Relaxed point defects in Y2S3Ge3Br3 (P-31m)

Each is one defect in a periodic cell, named by the atoms that it adds and removes. Nearby atoms may have rearranged, and its site needn't be the most stable one. Unless it was free, the lattice is the bulk crystal's, which may come from another functional.

One interstitial Y atom (Br18Ge18S18Y13, charge +2, atomic moments summing to 0.5 μB), relaxed in r2SCAN+rVV10:
67
Lattice="10.5478 6.0898 0 0 12.1795 0 0 0 14.3581" pbc="T T T"
Br 4.724 3.993 1.529
Br 1.074 6.106 1.542
Br 4.714 8.204 1.545
Br 8.285 10.003 1.549
Br 8.29 14.362 1.549
Br 1.163 2.059 1.554
Br 8.185 6.111 1.552
Br 1.172 10.151 1.562
Br 4.503 12.179 1.557
Y 10.545 6.09 3.2
Y 6.939 8.192 3.196
Y 3.611 10.12 3.215
Y 10.525 10.264 3.201
Y 10.516 14.112 3.211
Y 3.618 14.254 3.206
Y 6.943 16.168 3.199
S 2.328 4.059 4.541
S 5.868 6.096 4.536
S 9.361 8.138 4.578
S 2.313 8.158 4.558
S 5.914 10.254 4.562
S 2.339 12.195 4.579
S 9.244 12.184 4.561
S 5.916 14.109 4.554
S 9.364 16.256 4.575
Ge 2.355 4.052 6.795
Ge 5.866 6.08 6.791
Ge 2.333 8.117 6.815
Ge 5.85 10.131 6.822
Ge 9.377 12.168 6.82
Ge 5.863 14.192 6.806
Ge 9.393 8.093 6.902
Ge 2.35 12.157 6.895
Ge 9.388 16.225 6.894
Ge 4.705 4.049 7.522
Ge 1.165 6.085 7.538
Ge 4.685 8.116 7.538
Ge 1.209 2.056 7.584
Ge 8.175 6.083 7.589
Ge 1.184 10.134 7.608
Ge 8.202 10.147 7.55
Ge 4.698 12.189 7.565
Ge 8.191 14.208 7.563
S 1.146 1.953 9.803
S 4.672 4.112 9.751
S 1.252 6.09 9.764
S 8.305 6.085 9.806
S 4.664 8.058 9.765
S 1.144 10.217 9.828
S 8.184 10.203 9.774
S 4.777 12.169 9.79
S 8.186 14.142 9.791
Y 0.012 4.07 11.145
Y 7.034 8.123 11.145
Y 3.543 14.215 11.142
Y 7.033 16.23 11.145
Y 0.012 8.112 11.156
Y 3.532 10.144 11.156
Br 9.336 8.209 12.741
Br 2.461 12.187 12.747
Br 9.331 16.154 12.749
Br 2.295 3.953 12.768
Br 5.998 6.089 12.771
Br 2.291 8.229 12.792
Br 5.822 10.054 12.76
Br 9.489 12.173 12.758
Br 5.818 14.301 12.76

One interstitial Ge atom (Br18Ge19S18Y12, charge +2), loosely relaxed in r2SCAN+rVV10:
67
Lattice="10.5478 6.0898 0 0 12.1795 0 0 0 14.3581" pbc="T T T"
Br 4.722 3.995 1.541
Br 1.098 6.083 1.541
Br 4.735 8.198 1.539
Br 1.196 2.058 1.599
Br 8.157 6.067 1.592
Br 8.29 10 1.562
Br 1.185 10.099 1.592
Br 4.527 12.177 1.563
Br 8.274 14.324 1.562
Y 3.578 2.068 3.175
Y 0.007 4.125 3.177
Y 6.976 8.141 3.177
Y 3.573 10.112 3.179
Y 10.545 14.125 3.172
Y 6.964 16.191 3.172
Ge 0 12.165 3.312
S 5.898 10.203 4.548
S 9.284 12.167 4.547
S 5.905 14.115 4.546
S 2.351 4.064 4.558
S 5.864 6.077 4.557
S 2.336 8.12 4.558
S 9.408 8.076 4.572
S 2.295 12.186 4.57
S 9.399 16.276 4.563
Ge 2.346 4.056 6.804
Ge 5.857 6.084 6.803
Ge 2.346 8.112 6.805
Ge 5.858 10.134 6.799
Ge 9.391 12.173 6.796
Ge 5.853 14.217 6.794
Ge 9.383 8.102 6.873
Ge 2.333 12.175 6.872
Ge 9.385 16.247 6.867
Ge 4.694 4.058 7.55
Ge 4.695 8.127 7.55
Ge 8.209 10.156 7.543
Ge 4.699 12.183 7.54
Ge 8.205 14.208 7.532
Ge 1.19 2.058 7.592
Ge 1.171 6.092 7.55
Ge 8.174 6.092 7.592
Ge 1.194 10.124 7.593
S 1.135 1.971 9.808
S 4.659 4.129 9.774
S 1.243 6.1 9.775
S 8.293 6.102 9.807
S 4.659 8.071 9.775
S 1.134 10.236 9.808
S 8.183 10.206 9.767
S 4.74 12.19 9.764
S 8.187 14.184 9.758
Y 3.527 2.041 11.162
Y 0.002 4.077 11.163
Y 7.031 4.066 11.16
Y 0.003 8.123 11.16
Y 7.032 8.134 11.161
Y 3.526 10.157 11.161
Br 2.287 3.963 12.781
Br 5.988 6.1 12.78
Br 2.285 8.237 12.781
Br 9.329 8.217 12.756
Br 5.82 10.083 12.754
Br 2.453 12.189 12.758
Br 9.47 12.191 12.757
Br 5.82 14.298 12.756
Br 9.327 16.158 12.758

One interstitial Ge atom (Br18Ge19S18Y12, charge -2), loosely relaxed in r2SCAN+rVV10:
67
Lattice="10.5478 6.0898 0 0 12.1795 0 0 0 14.3581" pbc="T T T"
Br 8.222 6.096 1.517
Br 1.141 6.017 1.592
Br 4.78 8.224 1.561
Br 1.223 9.953 1.588
Br 4.467 12.084 1.577
Br 1.409 2.07 1.658
Br 4.821 3.769 1.654
Br 8.314 10.14 1.713
Br 8.283 14.217 1.693
Y 7.096 8.059 3.132
Y 0.156 3.951 3.229
Y 7.135 4.146 3.174
Y 0.08 8.021 3.236
Y 3.442 10.09 3.267
Y 3.627 14.052 3.458
Ge 6.376 12.28 4.35
S 5.877 6.131 4.579
S 2.424 8.02 4.623
S 9.403 8.061 4.571
S 2.097 12.065 4.551
S 9.426 16.123 4.607
S 2.414 3.931 4.687
S 5.773 9.746 4.697
S 10.125 12.073 4.897
S 5.828 14.857 4.9
Ge 8.232 12.168 6.144
Ge 4.985 12.297 6.543
Ge 5.879 6.098 6.84
Ge 9.454 8.125 6.819
Ge 2.555 12.238 6.838
Ge 9.543 16.251 6.848
Ge 2.237 4.252 6.942
Ge 2.168 7.958 6.883
Ge 5.685 10.002 7.003
Ge 5.939 14.446 7.18
Ge 8.245 6.086 7.516
Ge 8.089 10.072 7.502
Ge 1.279 2.096 7.59
Ge 4.521 8.007 7.647
Ge 1.368 10.185 7.57
Ge 8.372 14.211 7.603
Ge 4.6 4.176 7.736
Ge 0.603 6.126 7.66
S 4.185 12.235 9.523
S 8.214 10.262 9.737
S 1.034 2.014 9.82
S 8.219 6.089 9.762
S 1.082 10.171 9.797
S 8.236 14.08 9.844
S 1.34 6.132 9.924
S 4.624 8.077 9.884
S 4.582 4.251 9.98
Y 7.046 8.178 11.099
Y 3.499 10.305 11.095
Y 3.468 14.145 11.106
Y 7.039 16.209 11.125
Y 0.037 4.154 11.152
Y 0.076 8.086 11.212
Br 5.823 10.119 12.702
Br 5.799 14.28 12.719
Br 2.252 3.897 12.824
Br 6.098 6.117 12.782
Br 2.332 8.33 12.816
Br 9.284 8.307 12.777
Br 9.471 12.196 12.84
Br 9.298 16.125 12.795
Br 2.42 12.205 12.86

One interstitial Ge atom (Br18Ge19S18Y12, charge -4), loosely relaxed in r2SCAN+rVV10:
67
Lattice="10.5478 6.0898 0 0 12.1795 0 0 0 14.3581" pbc="T T T"
Br 1.738 3.016 1.297
Br 7.931 6.306 1.536
Br 1.483 10.04 1.545
Br 8.277 10.396 1.57
Br 4.806 12.35 1.608
Br 5.207 4.306 1.71
Br 1.044 6.662 1.665
Br 4.823 8.473 1.71
Br 8.353 14.531 1.943
Ge 0.219 0.452 2.632
Y 3.839 2.414 3.106
Y 0.172 4.519 3.108
Y 7.166 8.403 3.235
Y 3.599 10.446 3.343
Y 0.037 8.523 3.636
Y 7.348 4.319 3.677
S 9.757 8.355 3.982
S 2.282 12.715 4.011
S 9.91 17.163 4.149
S 2.511 4.349 4.558
S 6.047 6.383 4.747
S 2.476 8.343 4.715
S 5.967 10.375 4.661
S 9.434 12.34 4.708
S 5.971 14.335 4.714
Ge 9.267 7.647 6.422
Ge 2.089 11.81 6.422
Ge 9.002 15.649 6.496
Ge 2.267 3.907 6.766
Ge 5.784 9.985 6.901
Ge 9.239 11.903 6.933
Ge 5.717 13.963 6.942
Ge 5.995 5.953 7.004
Ge 2.127 8.177 6.98
Ge 1.075 1.788 7.246
Ge 8.214 9.714 7.424
Ge 4.641 3.912 7.522
Ge 1.067 5.966 7.521
Ge 4.376 11.972 7.466
Ge 4.561 7.931 7.565
Ge 8.447 5.639 7.718
Ge 0.626 10.162 7.662
Ge 8.028 13.877 7.783
S 1.138 1.892 9.56
S 8.146 9.894 9.711
S 4.647 3.977 9.785
S 1.147 5.978 9.781
S 4.645 8.027 9.834
S 4.564 11.989 9.752
S 1.018 9.938 9.986
S 8.036 13.895 10.033
S 8.179 5.828 10.057
Y 10.499 9.947 10.977
Y 3.418 14.06 10.991
Y 6.993 7.913 11.173
Y 3.379 10.007 11.173
Y 10.476 14.018 11.239
Y 6.932 16.067 11.261
Br 2.293 3.946 12.49
Br 5.814 5.972 12.839
Br 2.274 8.026 12.839
Br 9.32 8.129 12.792
Br 5.749 9.926 12.755
Br 9.548 11.884 12.814
Br 2.389 12.127 12.784
Br 5.549 14.21 12.857
Br 9.16 15.807 12.988

One interstitial S atom (Br18Ge18S19Y12, charge +2), loosely relaxed in r2SCAN+rVV10:
67
Lattice="10.5478 6.0898 0 0 12.1795 0 0 0 14.3581" pbc="T T T"
Br 8.168 6.258 1.502
Br 8.333 14.385 1.464
Br 1.278 2.115 1.589
Br 4.728 4.002 1.55
Br 1.07 6.088 1.562
Br 4.716 8.197 1.602
Br 1.23 10.074 1.563
Br 8.256 10.132 1.572
Br 4.619 12.206 1.627
Y 7.116 4.192 2.971
Y 0.019 4.056 3.142
Y 0.01 8.118 3.15
Y 3.548 2.067 3.205
Y 7.026 8.211 3.152
Y 3.495 10.154 3.157
S 6.112 14.208 4.328
S 5.806 6.116 4.5
S 2.382 8.069 4.546
S 9.384 8.082 4.542
S 2.228 12.161 4.533
S 9.313 12.174 4.522
S 9.394 16.289 4.536
S 2.392 4.155 4.554
S 5.884 10.313 4.567
Ge 6.158 14.688 6.443
Ge 5.923 6.141 6.707
Ge 2.159 12.188 6.732
Ge 9.334 12.177 6.736
Ge 2.224 4.115 6.765
Ge 2.317 8.103 6.762
Ge 9.302 8.155 6.76
Ge 5.881 10.019 6.753
Ge 9.402 16.3 6.753
S 4.13 13.877 7.164
Ge 1.073 2.099 7.546
Ge 8.211 6.117 7.548
Ge 4.571 4.24 7.6
Ge 1.091 6.14 7.553
Ge 4.639 8.068 7.563
Ge 1.157 10.078 7.6
Ge 8.193 10.176 7.58
Ge 8.33 14.266 7.567
Ge 4.448 11.704 7.865
S 1.11 1.943 9.759
S 4.632 4.207 9.796
S 1.197 6.098 9.77
S 8.258 6.081 9.764
S 4.648 8.078 9.779
S 1.117 10.177 9.811
S 8.173 10.205 9.794
S 8.058 14.102 9.75
S 4.824 11.956 9.987
Y 3.506 14.165 11.087
Y 0.009 4.041 11.178
Y 7.014 4.077 11.162
Y 7.033 8.111 11.167
Y 10.459 14.167 11.159
Y 3.434 10.014 11.344
Br 2.321 3.916 12.721
Br 9.417 12.142 12.745
Br 5.797 14.256 12.685
Br 9.318 16.173 12.714
Br 5.958 6.078 12.763
Br 2.171 8.067 12.813
Br 9.323 8.203 12.755
Br 2.414 12.183 12.756
Br 5.763 9.943 12.854

One interstitial S atom (Br18Ge18S19Y12, charge +4), loosely relaxed in r2SCAN+rVV10:
67
Lattice="10.5478 6.0898 0 0 12.1795 0 0 0 14.3581" pbc="T T T"
Br 8.199 6.262 1.535
Br 8.31 14.355 1.458
Br 1.237 2.081 1.597
Br 4.688 4.036 1.57
Br 1.094 6.07 1.586
Br 4.701 8.15 1.609
Br 1.209 10.068 1.576
Br 8.201 10.16 1.597
Br 4.628 12.165 1.619
Y 7.102 4.176 2.948
Y 7.008 8.202 3.142
Y 3.489 10.12 3.133
Y 10.532 10.134 3.103
Y 3.546 14.214 3.133
Y 10.531 14.195 3.122
S 6.102 14.176 4.304
S 5.778 6.1 4.523
S 2.379 8.009 4.547
S 2.177 12.135 4.513
S 9.272 12.158 4.526
S 9.383 16.278 4.543
S 2.362 4.079 4.564
S 9.383 8.045 4.562
S 5.857 10.312 4.599
Ge 6.163 14.658 6.409
Ge 5.947 6.132 6.707
Ge 2.353 8.096 6.74
Ge 2.191 12.202 6.689
Ge 9.319 12.205 6.718
Ge 9.467 16.311 6.746
Ge 2.238 4.156 6.756
Ge 9.279 8.192 6.753
Ge 5.856 10.005 6.771
S 4.16 13.823 7.172
Ge 1.045 2.05 7.598
Ge 1.057 6.132 7.596
Ge 8.229 6.072 7.618
Ge 4.657 8.01 7.611
Ge 1.198 10.051 7.65
Ge 8.159 10.174 7.635
Ge 8.328 14.287 7.581
Ge 4.584 4.153 7.665
Ge 4.491 11.704 7.965
S 1.15 1.982 9.793
S 4.634 4.231 9.841
S 1.235 6.125 9.787
S 8.3 6.113 9.808
S 4.658 8.107 9.811
S 1.12 10.235 9.835
S 8.166 10.255 9.826
S 8.065 14.143 9.755
S 4.859 11.993 10.071
Y 0.005 4.084 11.238
Y 7.035 4.094 11.232
Y 7.035 8.147 11.238
Y 3.523 14.184 11.228
Y 10.467 14.201 11.205
Y 3.447 10.037 11.403
Br 2.333 3.989 12.748
Br 5.837 14.272 12.748
Br 9.351 16.217 12.749
Br 5.937 6.102 12.779
Br 2.195 8.042 12.813
Br 9.355 8.2 12.767
Br 2.375 12.195 12.796
Br 9.375 12.18 12.751
Br 5.778 9.982 12.901

One interstitial S atom (Br18Ge18S19Y12, charge -2), loosely relaxed in r2SCAN+rVV10:
67
Lattice="10.5478 6.0898 0 0 12.1795 0 0 0 14.3581" pbc="T T T"
Br 4.134 12.154 1.255
Br 8.113 6.095 1.52
Br 1.202 2.161 1.62
Br 4.745 3.822 1.573
Br 1.13 6.076 1.601
Br 4.761 8.318 1.59
Br 1.211 9.983 1.636
Br 8.222 10.187 1.666
Br 8.245 14.169 1.655
Y 7.07 8.124 3.143
Y 7.064 16.227 3.113
Y 0.032 4.07 3.218
Y 0.043 8.074 3.235
Y 3.569 10.275 3.325
Y 3.556 14.035 3.314
S 5.271 12.175 4.23
S 1.831 12.124 4.505
S 2.303 4.03 4.619
S 6.296 6.084 4.626
S 2.35 8.03 4.608
S 9.397 8.145 4.566
S 9.28 12.151 4.606
S 9.339 16.105 4.602
S 5.432 15.251 4.918
S 5.443 9.103 4.976
Ge 4.904 12.209 6.464
Ge 2.461 12.231 6.667
Ge 2.458 4.083 6.842
Ge 5.97 6.103 6.839
Ge 9.498 8.15 6.794
Ge 2.488 8.178 6.828
Ge 9.531 12.236 6.824
Ge 9.518 16.301 6.82
Ge 6.02 10.116 6.896
Ge 6.018 14.306 6.868
Ge 1.298 2.06 7.545
Ge 1.327 10.22 7.533
Ge 1.311 6.149 7.563
Ge 8.287 6.138 7.581
Ge 8.378 10.186 7.56
Ge 8.368 14.286 7.586
Ge 4.798 4.064 7.677
Ge 4.823 8.159 7.683
S 4.274 12.167 9.471
S 1.053 10.162 9.749
S 1.03 1.961 9.759
S 1.125 6.077 9.799
S 8.22 6.077 9.828
S 8.151 10.155 9.793
S 8.129 14.141 9.811
S 4.547 4.213 9.911
S 4.549 7.956 9.913
Y 3.483 10.251 11.033
Y 3.479 14.09 11.02
Y 6.954 4.039 11.158
Y 6.954 8.113 11.163
Y 10.528 10.114 11.169
Y 10.529 14.219 11.171
Br 5.769 10.127 12.697
Br 2.26 12.177 12.652
Br 5.764 14.209 12.689
Br 2.247 3.86 12.759
Br 5.98 6.076 12.833
Br 2.24 8.308 12.771
Br 9.234 8.25 12.815
Br 9.497 12.17 12.785
Br 9.238 16.102 12.805

One interstitial S atom (Br18Ge18S19Y12, charge -4), loosely relaxed in r2SCAN+rVV10:
67
Lattice="10.5478 6.0898 0 0 12.1795 0 0 0 14.3581" pbc="T T T"
Br 1.411 2.662 1.322
Br 1.453 9.486 1.349
Br 4.889 12.176 1.597
Br 8.304 14.383 1.642
Br 4.786 3.977 1.664
Br 1.01 6.078 1.702
Br 8.135 6.131 1.715
Br 4.809 8.267 1.722
Br 8.299 10.008 1.679
S 1.41 12.17 2.955
Y 3.472 10.342 3.225
Y 3.478 14.06 3.155
Y 0.041 4.03 3.312
Y 7.023 4.086 3.302
Y 0.024 8.126 3.296
Y 7.033 8.153 3.376
S 9.358 12.165 4.614
S 5.938 14.226 4.579
S 2.366 3.888 4.664
S 5.805 6.095 4.654
S 9.396 8.15 4.719
S 2.326 8.292 4.67
S 5.818 10.071 4.709
S 9.364 16.2 4.698
Ge 1.154 12.143 5.18
S 3.493 12.276 5.174
Ge 5.765 14.148 6.834
Ge 2.408 3.881 6.933
Ge 5.937 6.213 6.902
Ge 2.248 8.151 6.931
Ge 9.355 12.139 6.873
Ge 9.608 8.2 7.018
Ge 5.697 10.37 6.974
Ge 9.435 16.17 6.978
Ge 4.801 4.121 7.534
Ge 1.203 5.981 7.488
Ge 1.312 10.363 7.544
Ge 1.584 1.61 7.61
Ge 8.312 6.144 7.552
Ge 4.659 8.23 7.589
Ge 8.12 10.105 7.573
Ge 4.151 12.345 7.591
Ge 8.128 14.2 7.563
S 1.27 6.058 9.741
S 4.777 4.009 9.797
S 8.274 6.101 9.823
S 4.719 8.106 9.846
S 8.262 10.202 9.843
S 8.239 14.147 9.822
S 1.298 1.925 9.9
S 1.244 10.21 9.875
S 4.887 12.152 10.058
Y 0.13 4.002 11.083
Y 0.118 8.114 11.069
Y 7.085 8.149 11.145
Y 7.109 16.227 11.139
Y 3.587 10.221 11.213
Y 3.641 14.115 11.22
Br 2.439 4.076 12.669
Br 2.406 8.077 12.674
Br 6.123 6.086 12.807
Br 9.388 8.251 12.783
Br 9.659 12.154 12.757
Br 9.401 16.067 12.773
Br 5.845 9.918 12.912
Br 5.891 14.425 12.9
Br 2.52 12.173 12.96

One interstitial S atom (Br18Ge18S19Y12, charge -1, atomic moments summing to 0.7 μB), loosely relaxed in r2SCAN+rVV10:
67
Lattice="10.5478 6.0898 0 0 12.1795 0 0 0 14.3581" pbc="T T T"
Br 4.172 12.151 1.276
Br 8.194 6.089 1.501
Br 1.202 2.166 1.617
Br 4.741 3.828 1.586
Br 1.069 6.063 1.619
Br 4.748 8.296 1.597
Br 1.218 9.967 1.627
Br 8.195 10.153 1.691
Br 8.226 14.185 1.666
Y 7.081 4.098 3.066
Y 7.072 8.052 3.103
Y 0.009 4.048 3.245
Y 0.026 8.08 3.249
Y 3.546 10.276 3.297
Y 3.525 14.025 3.289
S 5.346 12.189 4.348
S 5.824 6.064 4.544
S 1.854 12.126 4.492
S 2.33 4.008 4.61
S 2.364 8.068 4.6
S 9.355 8.08 4.573
S 9.286 12.151 4.619
S 9.322 16.174 4.583
S 5.605 14.989 4.829
S 5.597 9.337 4.882
Ge 4.867 12.209 6.644
Ge 2.427 12.224 6.667
Ge 2.455 4.085 6.835
Ge 5.959 6.116 6.784
Ge 9.492 8.148 6.803
Ge 2.467 8.178 6.823
Ge 9.515 12.228 6.837
Ge 9.503 16.29 6.81
Ge 6.01 14.317 6.946
Ge 6.017 10.107 6.964
Ge 8.287 6.134 7.541
Ge 1.307 10.212 7.541
Ge 1.294 2.066 7.55
Ge 1.298 6.145 7.567
Ge 8.38 10.182 7.594
Ge 8.37 14.278 7.609
Ge 4.788 4.11 7.681
Ge 4.799 8.137 7.685
S 4.295 12.171 9.458
S 1.034 1.962 9.759
S 1.165 6.085 9.801
S 8.15 6.081 9.777
S 1.051 10.184 9.753
S 8.17 10.176 9.818
S 8.149 14.137 9.829
S 4.559 4.216 9.897
S 4.559 7.954 9.896
Y 3.49 10.246 11.027
Y 3.486 14.101 11.018
Y 0.009 4.038 11.182
Y 6.972 4.038 11.168
Y 0.005 8.131 11.179
Y 6.972 8.123 11.171
Br 2.294 12.179 12.646
Br 5.773 10.132 12.688
Br 5.768 14.214 12.681
Br 2.281 3.87 12.755
Br 5.991 6.082 12.824
Br 9.26 8.243 12.796
Br 2.274 8.303 12.759
Br 9.515 12.177 12.786
Br 9.266 16.124 12.786

One interstitial S atom (Br18Ge18S19Y12, charge -3, atomic moments summing to 0.7 μB), loosely relaxed in r2SCAN+rVV10:
67
Lattice="10.5478 6.0898 0 0 12.1795 0 0 0 14.3581" pbc="T T T"
Br 1.432 2.673 1.323
Br 1.47 9.458 1.326
Br 4.871 12.175 1.612
Br 8.291 14.387 1.633
Br 4.79 3.975 1.669
Br 0.975 6.077 1.658
Br 8.166 6.107 1.707
Br 4.825 8.235 1.701
Br 8.302 9.988 1.675
S 1.418 12.154 3.003
Y 3.491 10.307 3.218
Y 3.485 14.059 3.179
Y 0.043 4.041 3.301
Y 7.025 4.09 3.297
Y 0.017 8.117 3.276
Y 7.05 8.116 3.353
S 2.39 3.943 4.636
S 9.351 12.165 4.619
S 5.97 14.215 4.608
S 5.778 6.082 4.661
S 9.431 8.107 4.716
S 2.326 8.261 4.655
S 5.841 10.025 4.705
S 9.384 16.225 4.706
Ge 1.122 12.123 5.217
S 3.472 12.243 5.179
Ge 5.786 14.239 6.846
Ge 2.425 3.959 6.899
Ge 5.977 6.233 6.899
Ge 2.33 8.148 6.913
Ge 9.385 12.163 6.872
Ge 9.623 8.207 7.007
Ge 5.748 10.37 6.951
Ge 9.438 16.18 6.981
Ge 1.217 6.029 7.509
Ge 4.21 12.379 7.509
Ge 1.61 1.7 7.588
Ge 4.795 4.183 7.565
Ge 8.341 6.153 7.581
Ge 4.718 8.243 7.611
Ge 8.165 10.135 7.576
Ge 1.319 10.304 7.579
Ge 8.149 14.192 7.591
S 4.754 4.023 9.819
S 1.283 6.066 9.758
S 8.25 6.085 9.842
S 8.232 10.197 9.844
S 8.216 14.124 9.843
S 1.26 1.94 9.869
S 4.702 8.067 9.864
S 1.208 10.214 9.878
S 4.725 12.139 9.912
Y 0.099 4.017 11.094
Y 0.09 8.1 11.099
Y 7.077 8.134 11.174
Y 3.554 10.171 11.225
Y 3.582 14.139 11.218
Y 7.088 16.218 11.176
Br 2.419 4.088 12.667
Br 2.403 8.04 12.674
Br 6.109 6.08 12.849
Br 9.382 8.253 12.8
Br 9.604 12.153 12.762
Br 9.387 16.064 12.8
Br 5.849 9.994 12.868
Br 5.868 14.349 12.867
Br 2.538 12.162 12.956

One interstitial Br atom (Br19Ge18S18Y12, charge +1), loosely relaxed in r2SCAN+rVV10:
67
Lattice="10.5478 6.0898 0 0 12.1795 0 0 0 14.3581" pbc="T T T"
Br 1.231 2.119 1.533
Br 7.926 6.086 1.56
Br 4.749 8.209 1.609
Br 1.324 9.902 1.558
Br 8.271 10.071 1.559
Br 4.597 12.184 1.556
Br 4.926 3.978 1.653
Br 0.993 6.248 1.657
Br 8.286 14.335 1.807
Y 3.533 2.081 3.101
Y 0.054 4.092 3.106
Y 7.05 8.161 3.177
Y 3.556 10.174 3.18
Y 10.521 14.32 3.46
Y 7.148 16.258 3.458
Br 9.878 17.091 4.195
S 2.419 4.161 4.525
S 5.851 6.15 4.633
S 2.419 8.126 4.635
S 9.387 8.235 4.596
S 5.927 10.251 4.586
S 9.387 12.054 4.594
S 2.443 12.238 4.588
S 5.77 14.115 4.58
S 8.615 14.931 5.736
Ge 2.28 3.962 6.736
Ge 5.777 5.989 6.843
Ge 2.278 8.005 6.844
Ge 9.327 8.033 6.805
Ge 5.772 10.019 6.792
Ge 9.362 11.811 6.795
Ge 2.283 12.109 6.796
Ge 5.538 14.024 6.78
Ge 9.433 16.35 7.253
Ge 1.125 1.967 7.541
Ge 7.85 13.612 7.466
Ge 4.613 3.964 7.561
Ge 1.111 5.981 7.57
Ge 8.08 6.137 7.626
Ge 4.62 8.028 7.601
Ge 8.106 9.935 7.622
Ge 1.266 10.082 7.621
Ge 4.54 12.005 7.622
S 8.662 15.002 9.113
S 1.237 2.133 9.765
S 4.699 4.238 9.772
S 1.345 6.185 9.777
S 8.365 6.325 9.83
S 4.779 8.266 9.813
S 1.297 10.4 9.828
S 8.23 10.387 9.806
S 4.885 12.311 9.807
Y 7.072 4.286 11.112
Y 0.177 8.261 11.11
Y 3.586 2.152 11.163
Y 0.083 4.178 11.164
Y 7.114 8.309 11.22
Y 3.641 10.306 11.22
Br 9.45 12.374 12.596
Br 5.997 14.373 12.599
Br 2.367 8.311 12.75
Br 9.367 16.216 12.679
Br 2.371 4.095 12.774
Br 6.023 6.208 12.752
Br 9.417 8.341 12.779
Br 2.522 12.32 12.78
Br 5.878 10.178 12.863

One interstitial Br atom (Br19Ge18S18Y12, charge +3), relaxed in r2SCAN+rVV10:
67
Lattice="10.5478 6.0898 0 0 12.1795 0 0 0 14.3581" pbc="T T T"
Br 4.721 3.969 1.538
Br 1.086 6.069 1.536
Br 4.738 8.192 1.545
Br 8.242 14.267 1.543
Br 1.197 2.06 1.624
Br 8.147 6.088 1.61
Br 1.208 10.095 1.61
Br 8.239 10.082 1.556
Br 4.62 12.168 1.556
Y 0 8.085 3.096
Y 7.02 8.133 3.122
Y 3.544 10.137 3.121
Y 10.533 10.16 3.114
Y 3.542 14.193 3.117
Y 7.009 16.217 3.098
S 2.408 4.16 4.488
S 5.741 6.078 4.491
S 2.403 7.997 4.489
S 9.352 16.187 4.535
S 9.353 8.158 4.575
S 5.901 10.213 4.564
S 2.387 12.169 4.567
S 9.295 12.179 4.558
S 5.91 14.132 4.56
Ge 2.422 4.182 6.67
Ge 5.681 6.068 6.68
Ge 2.421 7.947 6.677
Ge 9.278 16.057 6.719
Ge 9.248 8.338 6.768
Ge 5.843 10.13 6.769
Ge 2.598 12.181 6.76
Ge 9.41 12.197 6.756
Ge 5.871 14.246 6.758
Br 0 12.169 7.187
Ge 1.268 2.212 7.626
Ge 4.689 4.021 7.602
Ge 1.144 6.063 7.603
Ge 7.953 6.09 7.59
Ge 4.703 8.139 7.589
Ge 1.325 9.934 7.588
Ge 8.126 10.314 7.677
Ge 4.868 12.203 7.675
Ge 8.138 14.08 7.688
S 1.202 2.088 9.813
S 4.642 4.136 9.799
S 1.26 6.084 9.8
S 8.151 6.094 9.785
S 4.648 8.052 9.793
S 1.206 10.098 9.781
S 8.147 10.265 9.866
S 4.808 12.188 9.865
S 8.148 14.108 9.869
Y 7.009 4.071 11.243
Y 0.023 8.103 11.245
Y 7.007 8.127 11.237
Y 3.534 10.133 11.239
Y 3.54 2.048 11.255
Y 0.002 4.088 11.26
Br 9.342 8.167 12.746
Br 2.4 12.179 12.743
Br 9.358 16.205 12.731
Br 2.308 3.996 12.813
Br 5.93 6.096 12.803
Br 2.315 8.184 12.806
Br 5.816 10.073 12.813
Br 9.463 12.195 12.819
Br 5.829 14.292 12.815

One interstitial Br atom (Br19Ge18S18Y12, charge -1), relaxed in r2SCAN+rVV10:
67
Lattice="10.5478 6.0898 0 0 12.1795 0 0 0 14.3581" pbc="T T T"
Br 1.516 2.612 1.13
Br 4.69 8.119 1.521
Br 4.777 3.896 1.619
Br 8.155 6.031 1.625
Br 0.99 6.078 1.617
Br 8.296 9.958 1.566
Br 1.157 10.067 1.625
Br 4.482 12.155 1.566
Br 8.246 14.275 1.56
Y 6.966 8.058 3.133
Y 3.502 10.057 3.14
Y 3.333 1.962 3.212
Y 0.045 3.858 3.21
Y 10.507 14.157 3.205
Y 7.016 16.175 3.205
Br 0.687 1.173 3.945
S 2.488 4.293 4.484
S 5.804 10.042 4.537
S 5.844 6.043 4.563
S 2.321 8.072 4.564
S 9.377 12.14 4.568
S 5.844 14.177 4.565
S 9.403 16.274 4.58
S 8.742 8.872 4.932
S 3.328 12.005 4.942
Ge 2.273 3.943 6.672
Ge 5.767 5.943 6.791
Ge 2.256 7.97 6.792
Ge 5.779 10.007 6.771
Ge 9.283 11.995 6.793
Ge 5.743 14.041 6.789
Ge 9.263 16.051 6.797
Ge 9.24 7.975 6.901
Ge 2.283 11.99 6.904
Ge 1.099 1.908 7.361
Ge 4.607 3.906 7.509
Ge 1.072 5.947 7.513
Ge 4.616 8.005 7.524
Ge 8.101 14.039 7.522
Ge 8.097 5.915 7.552
Ge 1.065 9.973 7.552
Ge 8.113 9.993 7.657
Ge 4.597 12.024 7.652
S 1.234 2.14 9.624
S 4.712 4.153 9.731
S 1.243 6.156 9.735
S 8.286 6.137 9.777
S 4.704 8.148 9.764
S 1.172 10.243 9.778
S 8.232 14.256 9.756
S 8.124 10.361 9.883
S 4.911 12.215 9.882
Y 3.545 2.072 11.075
Y 0.023 4.106 11.079
Y 7.048 4.101 11.131
Y 0.029 8.154 11.133
Y 7.068 8.18 11.136
Y 3.552 10.212 11.137
Br 2.4 4.156 12.535
Br 9.389 8.24 12.703
Br 2.44 12.254 12.701
Br 6.035 6.137 12.762
Br 2.299 8.294 12.762
Br 5.794 10.033 12.804
Br 9.556 12.204 12.755
Br 5.79 14.38 12.754
Br 9.325 16.152 12.752
